Relaxed structures from a DFT study of an adlayer of atomic I on Al/Sc-terminated Al3Sc(111)

They can include metastable forms and reference structures, such as a clean host or a free molecule. Learned potentials proposed many of the starting structures, and made any amorphous part.

A slab (Al48I8Sc16), relaxed in rev-vdW-DF2 with the first 32 atoms held:
72
Lattice="11.5808 0 0 -5.7904 10.0292 0 0 0 22.5" pbc="T T F"
Sc 0 0 6
Al 2.895 0 6
Sc 5.79 0 6
Al 8.686 0 6
Al -1.448 2.507 6
Al 1.448 2.507 6
Al 4.343 2.507 6
Al 7.238 2.507 6
Sc -2.895 5.015 6
Al 0 5.015 6
Sc 2.895 5.015 6
Al 5.79 5.015 6
Al -4.343 7.522 6
Al -1.448 7.522 6
Al 1.448 7.522 6
Al 4.343 7.522 6
Al 1.448 0.836 8.364
Al 4.343 0.836 8.364
Al 7.238 0.836 8.364
Al 10.133 0.836 8.364
Sc 0 3.343 8.364
Al 2.895 3.343 8.364
Sc 5.79 3.343 8.364
Al 8.686 3.343 8.364
Al -1.448 5.85 8.364
Al 1.448 5.85 8.364
Al 4.343 5.85 8.364
Al 7.238 5.85 8.364
Sc -2.895 8.358 8.364
Al 0 8.358 8.364
Sc 2.895 8.358 8.364
Al 5.79 8.358 8.364
Sc 8.691 1.655 10.697
Al 1.463 4.188 10.665
Al 4.333 4.189 10.661
Al -2.893 6.686 10.713
Al 2.9 6.685 10.676
Al 1.411 9.185 10.749
Al 0.013 1.647 10.768
Sc 2.9 1.689 10.798
Al 5.78 1.656 10.76
Al -1.442 4.188 10.77
Al 7.249 4.187 10.771
Sc 0 6.686 10.815
Sc 5.787 6.675 10.805
Al -4.345 9.189 10.785
Al -1.47 9.184 10.755
Al 4.369 9.189 10.786
Al -1.44 2.546 13.017
Al 7.23 2.517 12.983
Sc 2.907 5.029 13.021
Al 2.847 9.96 13.033
Al 1.409 2.609 13.123
Al 4.374 2.603 13.131
Al 0.07 4.979 13.137
Al 5.74 4.958 13.123
Al 1.531 7.521 13.14
Al 4.253 7.519 13.12
Al -4.263 7.559 13.131
Al -1.548 7.563 13.118
Al -2.91 9.976 13.058
Sc 5.758 0.019 13.238
Sc -2.879 5.019 13.219
Sc 11.537 0.053 13.33
I 9.152 0.863 15.524
I 6.98 4.626 15.539
I 5.749 8.034 15.472
I 0.259 8.121 15.504
I 1.353 1.411 15.559
I 4.99 1.548 15.58
I -1.017 4.625 15.569
I 2.976 5.138 15.777

A slab (Al48I8Sc16), relaxed in rev-vdW-DF2 with the first 32 atoms held:
72
Lattice="11.5808 0 0 -5.7904 10.0292 0 0 0 22.5" pbc="T T F"
Sc 0 0 6
Al 2.895 0 6
Sc 5.79 0 6
Al 8.686 0 6
Al -1.448 2.507 6
Al 1.448 2.507 6
Al 4.343 2.507 6
Al 7.238 2.507 6
Sc -2.895 5.015 6
Al 0 5.015 6
Sc 2.895 5.015 6
Al 5.79 5.015 6
Al -4.343 7.522 6
Al -1.448 7.522 6
Al 1.448 7.522 6
Al 4.343 7.522 6
Al 1.448 0.836 8.364
Al 4.343 0.836 8.364
Al 7.238 0.836 8.364
Al 10.133 0.836 8.364
Sc 0 3.343 8.364
Al 2.895 3.343 8.364
Sc 5.79 3.343 8.364
Al 8.686 3.343 8.364
Al -1.448 5.85 8.364
Al 1.448 5.85 8.364
Al 4.343 5.85 8.364
Al 7.238 5.85 8.364
Sc -2.895 8.358 8.364
Al 0 8.358 8.364
Sc 2.895 8.358 8.364
Al 5.79 8.358 8.364
Sc 8.666 1.658 10.689
Al 1.444 4.181 10.665
Al 4.319 4.186 10.667
Al -2.907 6.699 10.725
Al 2.884 6.681 10.677
Al -4.33 9.183 10.742
Al 5.767 1.648 10.77
Al 0.001 1.65 10.768
Sc 2.885 1.688 10.8
Al -1.477 4.195 10.763
Al 7.229 4.198 10.765
Sc -0.003 6.674 10.807
Sc 5.776 6.682 10.827
Al -1.456 9.19 10.79
Al 1.41 9.189 10.774
Al 4.366 9.181 10.754
Al 10.123 2.52 12.966
Al 7.216 2.556 13.015
Sc 2.861 5.015 13.018
Al 2.922 9.963 13.005
Al 1.392 2.583 13.124
Al 4.367 2.607 13.126
Al 0.018 4.942 13.133
Al 1.528 7.521 13.117
Al -4.252 7.577 13.096
Al -1.525 7.558 13.122
Al -2.907 9.974 13.083
Al 5.694 4.969 13.164
Sc 8.651 5.031 13.236
Al 4.244 7.495 13.165
Sc -5.781 10.016 13.243
Sc 5.82 0.047 13.319
I 8.008 1.068 15.437
I 4.291 1.332 15.535
I 0.088 8.043 15.476
I 0.669 1.574 15.565
I -1.231 4.679 15.563
I 6.763 4.889 15.61
I 5.099 8.261 15.592
I 2.747 5.046 15.769

A slab (Al48I9Sc16), relaxed in rev-vdW-DF2 with the first 32 atoms held:
73
Lattice="11.5808 0 0 -5.7904 10.0292 0 0 0 22.5" pbc="T T F"
Sc 0 0 6
Al 2.895 0 6
Sc 5.79 0 6
Al 8.686 0 6
Al -1.448 2.507 6
Al 1.448 2.507 6
Al 4.343 2.507 6
Al 7.238 2.507 6
Sc -2.895 5.015 6
Al 0 5.015 6
Sc 2.895 5.015 6
Al 5.79 5.015 6
Al -4.343 7.522 6
Al -1.448 7.522 6
Al 1.448 7.522 6
Al 4.343 7.522 6
Al 1.448 0.836 8.364
Al 4.343 0.836 8.364
Al 7.238 0.836 8.364
Al 10.133 0.836 8.364
Sc 0 3.343 8.364
Al 2.895 3.343 8.364
Sc 5.79 3.343 8.364
Al 8.686 3.343 8.364
Al -1.448 5.85 8.364
Al 1.448 5.85 8.364
Al 4.343 5.85 8.364
Al 7.238 5.85 8.364
Sc -2.895 8.358 8.364
Al 0 8.358 8.364
Sc 2.895 8.358 8.364
Al 5.79 8.358 8.364
Al 0.011 1.652 10.698
Al 5.78 1.665 10.668
Al 1.479 4.194 10.74
Sc 5.773 6.687 10.689
Al -1.457 9.188 10.665
Al 1.424 9.201 10.67
Al 4.352 9.228 10.732
Sc 2.91 1.654 10.791
Sc 8.66 1.661 10.816
Al -1.429 4.166 10.796
Al 4.321 4.187 10.768
Al 7.266 4.176 10.781
Al -2.891 6.648 10.802
Sc -0.011 6.707 10.797
Al 2.872 6.664 10.76
Al -4.358 9.205 10.753
Sc 5.733 0 13
Al -1.356 2.47 13.018
Al 1.412 2.556 13.019
Al 5.834 4.988 13.025
Al 7.243 7.505 12.997
Al 4.283 7.614 12.953
Al 4.405 2.523 13.122
Al 0.07 4.975 13.078
Al -1.495 7.585 13.141
Al 1.453 7.642 13.115
Al -2.897 9.95 13.14
Al 7.124 2.462 13.164
Al 2.796 9.98 13.171
Sc 5.764 10.019 13.232
Sc 8.728 4.932 13.331
Sc 2.938 5.105 13.321
I 4.967 6.462 15.375
I 3.182 3.199 15.498
I -0.868 3.599 15.461
I 1.549 0.028 15.578
I 7.182 3.475 15.635
I 1.361 6.524 15.553
I -2.577 6.824 15.555
I 5.504 0 15.741
I 9.472 0.051 15.654

A slab (Al48I9Sc16), relaxed in rev-vdW-DF2 with the first 32 atoms held:
73
Lattice="11.5808 0 0 -5.7904 10.0292 0 0 0 22.5" pbc="T T F"
Sc 0 0 6
Al 2.895 0 6
Sc 5.79 0 6
Al 8.686 0 6
Al -1.448 2.507 6
Al 1.448 2.507 6
Al 4.343 2.507 6
Al 7.238 2.507 6
Sc -2.895 5.015 6
Al 0 5.015 6
Sc 2.895 5.015 6
Al 5.79 5.015 6
Al -4.343 7.522 6
Al -1.448 7.522 6
Al 1.448 7.522 6
Al 4.343 7.522 6
Al 1.448 0.836 8.364
Al 4.343 0.836 8.364
Al 7.238 0.836 8.364
Al 10.133 0.836 8.364
Sc 0 3.343 8.364
Al 2.895 3.343 8.364
Sc 5.79 3.343 8.364
Al 8.686 3.343 8.364
Al -1.448 5.85 8.364
Al 1.448 5.85 8.364
Al 4.343 5.85 8.364
Al 7.238 5.85 8.364
Sc -2.895 8.358 8.364
Al 0 8.358 8.364
Sc 2.895 8.358 8.364
Al 5.79 8.358 8.364
Al 0.005 1.668 10.666
Al 5.77 1.651 10.701
Al 4.305 4.191 10.738
Sc 0.008 6.686 10.687
Al -4.34 9.192 10.662
Al 1.43 9.229 10.732
Al 4.363 9.203 10.668
Sc 2.87 1.652 10.79
Sc 8.703 1.664 10.819
Al -1.48 4.177 10.779
Al 1.465 4.189 10.771
Al 7.215 4.168 10.798
Al -2.906 6.651 10.801
Al 2.908 6.664 10.76
Sc 5.796 6.709 10.797
Al -1.438 9.208 10.759
Sc 0.05 0.002 12.998
Al 7.131 2.472 13.014
Al 4.363 2.555 13.031
Al -0.057 4.993 13.024
Al -1.462 7.504 12.995
Al 1.49 7.615 12.956
Al 1.371 2.521 13.113
Al 5.703 4.975 13.075
Al -4.308 7.591 13.144
Al 4.324 7.643 13.105
Al -2.908 9.951 13.145
Al -1.347 2.47 13.171
Sc 0.015 10.021 13.249
Al 2.978 9.978 13.174
Sc 8.63 4.935 13.333
Sc 2.837 5.106 13.32
I 0.804 6.472 15.379
I 2.596 3.201 15.492
I 6.644 3.588 15.457
I 4.413 6.527 15.539
I 4.223 0.016 15.595
I -1.406 3.481 15.645
I -3.249 6.817 15.559
I 0.274 0.003 15.738
I 7.89 0.052 15.66

A slab (Al48I9Sc16), relaxed in rev-vdW-DF2 with the first 32 atoms held:
73
Lattice="11.5808 0 0 -5.7904 10.0292 0 0 0 22.5" pbc="T T F"
Sc 0 0 6
Al 2.895 0 6
Sc 5.79 0 6
Al 8.686 0 6
Al -1.448 2.507 6
Al 1.448 2.507 6
Al 4.343 2.507 6
Al 7.238 2.507 6
Sc -2.895 5.015 6
Al 0 5.015 6
Sc 2.895 5.015 6
Al 5.79 5.015 6
Al -4.343 7.522 6
Al -1.448 7.522 6
Al 1.448 7.522 6
Al 4.343 7.522 6
Al 1.448 0.836 8.364
Al 4.343 0.836 8.364
Al 7.238 0.836 8.364
Al 10.133 0.836 8.364
Sc 0 3.343 8.364
Al 2.895 3.343 8.364
Sc 5.79 3.343 8.364
Al 8.686 3.343 8.364
Al -1.448 5.85 8.364
Al 1.448 5.85 8.364
Al 4.343 5.85 8.364
Al 7.238 5.85 8.364
Sc -2.895 8.358 8.364
Al 0 8.358 8.364
Sc 2.895 8.358 8.364
Al 5.79 8.358 8.364
Sc 8.695 1.672 10.683
Al -1.463 4.214 10.732
Al 1.467 4.188 10.668
Al 4.346 4.176 10.662
Al -2.914 6.664 10.703
Al 2.901 6.681 10.666
Al -4.382 9.207 10.736
Al 0.015 1.65 10.761
Al 5.78 1.634 10.801
Sc 2.902 1.695 10.799
Al 7.246 4.191 10.764
Sc 0.019 6.678 10.818
Sc 5.766 6.666 10.79
Al -1.471 9.183 10.8
Al 1.415 9.191 10.778
Al 4.358 9.203 10.773
Al 7.223 2.485 12.995
Al -1.405 2.598 12.951
Sc 2.945 5.016 12.996
Al -1.55 7.486 13.011
Al -4.322 7.571 13.028
Al 2.835 10.009 13.021
Al 1.428 2.628 13.108
Al 5.775 4.936 13.143
Al 4.266 7.535 13.114
Al -2.984 9.99 13.074
Al 4.382 2.576 13.15
Al 0.083 4.964 13.177
Al 1.55 7.484 13.177
Sc 11.522 0.09 13.321
Sc -2.879 5.005 13.251
Sc -0.055 9.951 13.339
I 9.48 1.453 15.376
I 1.507 1.513 15.544
I 5.484 8.212 15.493
I -2.053 8.597 15.455
I 5.418 1.798 15.572
I 7.114 5.027 15.59
I 3.16 5.019 15.737
I -0.797 5.061 15.664
I 1.479 8.492 15.651

A slab (Al48I10Sc16), relaxed in rev-vdW-DF2 with the first 32 atoms held:
74
Lattice="11.5808 0 0 -5.7904 10.0292 0 0 0 22.5" pbc="T T F"
Sc 0 0 6
Al 2.895 0 6
Sc 5.79 0 6
Al 8.686 0 6
Al -1.448 2.507 6
Al 1.448 2.507 6
Al 4.343 2.507 6
Al 7.238 2.507 6
Sc -2.895 5.015 6
Al 0 5.015 6
Sc 2.895 5.015 6
Al 5.79 5.015 6
Al -4.343 7.522 6
Al -1.448 7.522 6
Al 1.448 7.522 6
Al 4.343 7.522 6
Al 1.448 0.836 8.364
Al 4.343 0.836 8.364
Al 7.238 0.836 8.364
Al 10.133 0.836 8.364
Sc 0 3.343 8.364
Al 2.895 3.343 8.364
Sc 5.79 3.343 8.364
Al 8.686 3.343 8.364
Al -1.448 5.85 8.364
Al 1.448 5.85 8.364
Al 4.343 5.85 8.364
Al 7.238 5.85 8.364
Sc -2.895 8.358 8.364
Al 0 8.358 8.364
Sc 2.895 8.358 8.364
Al 5.79 8.358 8.364
Al 0.017 1.644 10.739
Sc 8.683 1.677 10.699
Al 1.468 4.199 10.665
Al 4.342 4.194 10.668
Al -2.905 6.652 10.739
Al 2.898 6.702 10.669
Al -4.372 9.193 10.697
Sc 2.892 1.697 10.803
Al 5.767 1.658 10.792
Al -1.464 4.203 10.76
Al 7.25 4.195 10.778
Sc 0.01 6.686 10.774
Sc 5.768 6.679 10.792
Al -1.475 9.186 10.79
Al 1.41 9.201 10.802
Al 4.354 9.194 10.758
Al -1.345 2.538 12.95
Sc 2.922 5.064 13.008
Al -4.294 7.542 13.033
Al -2.991 9.975 13.022
Al 2.861 10.028 13.025
Al 7.2 2.494 13.063
Al 4.33 2.631 13.126
Al 0.093 4.955 13.097
Al 5.767 4.966 13.138
Al -1.523 7.481 13.07
Al 1.486 7.514 13.103
Al 4.278 7.558 13.137
Sc -0.01 0.036 13.242
Al 1.443 2.617 13.15
Sc 5.686 0.003 13.299
Sc -2.843 4.947 13.311
I 8.993 2.448 15.361
I 5.3 2.056 15.535
I -0.801 5.584 15.539
I 6.991 5.614 15.524
I 1.482 8.877 15.453
I -2.172 8.984 15.451
I 1.155 1.787 15.634
I 5.088 8.644 15.575
I 3.065 5.251 15.735
I 7.729 0.88 18.167

A slab (Al48I10Sc16), relaxed in rev-vdW-DF2 with the first 32 atoms held:
74
Lattice="11.5808 0 0 -5.7904 10.0292 0 0 0 22.5" pbc="T T F"
Sc 0 0 6
Al 2.895 0 6
Sc 5.79 0 6
Al 8.686 0 6
Al -1.448 2.507 6
Al 1.448 2.507 6
Al 4.343 2.507 6
Al 7.238 2.507 6
Sc -2.895 5.015 6
Al 0 5.015 6
Sc 2.895 5.015 6
Al 5.79 5.015 6
Al -4.343 7.522 6
Al -1.448 7.522 6
Al 1.448 7.522 6
Al 4.343 7.522 6
Al 1.448 0.836 8.364
Al 4.343 0.836 8.364
Al 7.238 0.836 8.364
Al 10.133 0.836 8.364
Sc 0 3.343 8.364
Al 2.895 3.343 8.364
Sc 5.79 3.343 8.364
Al 8.686 3.343 8.364
Al -1.448 5.85 8.364
Al 1.448 5.85 8.364
Al 4.343 5.85 8.364
Al 7.238 5.85 8.364
Sc -2.895 8.358 8.364
Al 0 8.358 8.364
Sc 2.895 8.358 8.364
Al 5.79 8.358 8.364
Sc 8.687 1.661 10.683
Al 1.456 4.178 10.664
Al 4.346 4.181 10.658
Al 2.9 6.665 10.666
Al -1.446 9.213 10.715
Al 1.412 9.183 10.736
Al 0.002 1.652 10.774
Sc 2.902 1.704 10.789
Al 5.78 1.659 10.771
Al -1.465 4.204 10.764
Al 7.262 4.203 10.784
Al -2.9 6.711 10.772
Sc 0.015 6.671 10.815
Sc 5.778 6.669 10.808
Al -4.365 9.217 10.751
Al 4.372 9.192 10.764
Al 7.244 2.523 12.994
Al -1.463 2.573 13.017
Sc 2.919 4.979 12.996
Al -1.476 7.586 12.993
Al 2.836 9.954 12.962
Al 1.386 2.577 13.103
Al 4.401 2.565 13.126
Al 4.232 7.486 13.114
Al -4.346 7.599 13.093
Al -2.941 10 13.061
Al 0.075 4.95 13.174
Al 5.753 4.948 13.151
Al 1.533 7.474 13.175
Sc 0.001 10.01 13.24
Sc 11.473 0.015 13.317
Sc -2.869 5.087 13.283
I 9.333 1.154 15.37
I -2.646 7.7 15.44
I 1.476 1.205 15.456
I 5.067 1.433 15.538
I 5.255 8.007 15.536
I -0.839 4.61 15.642
I 6.965 4.559 15.575
I 1.039 8.251 15.637
I 3.029 4.813 15.722
I -2.301 9.342 18.2
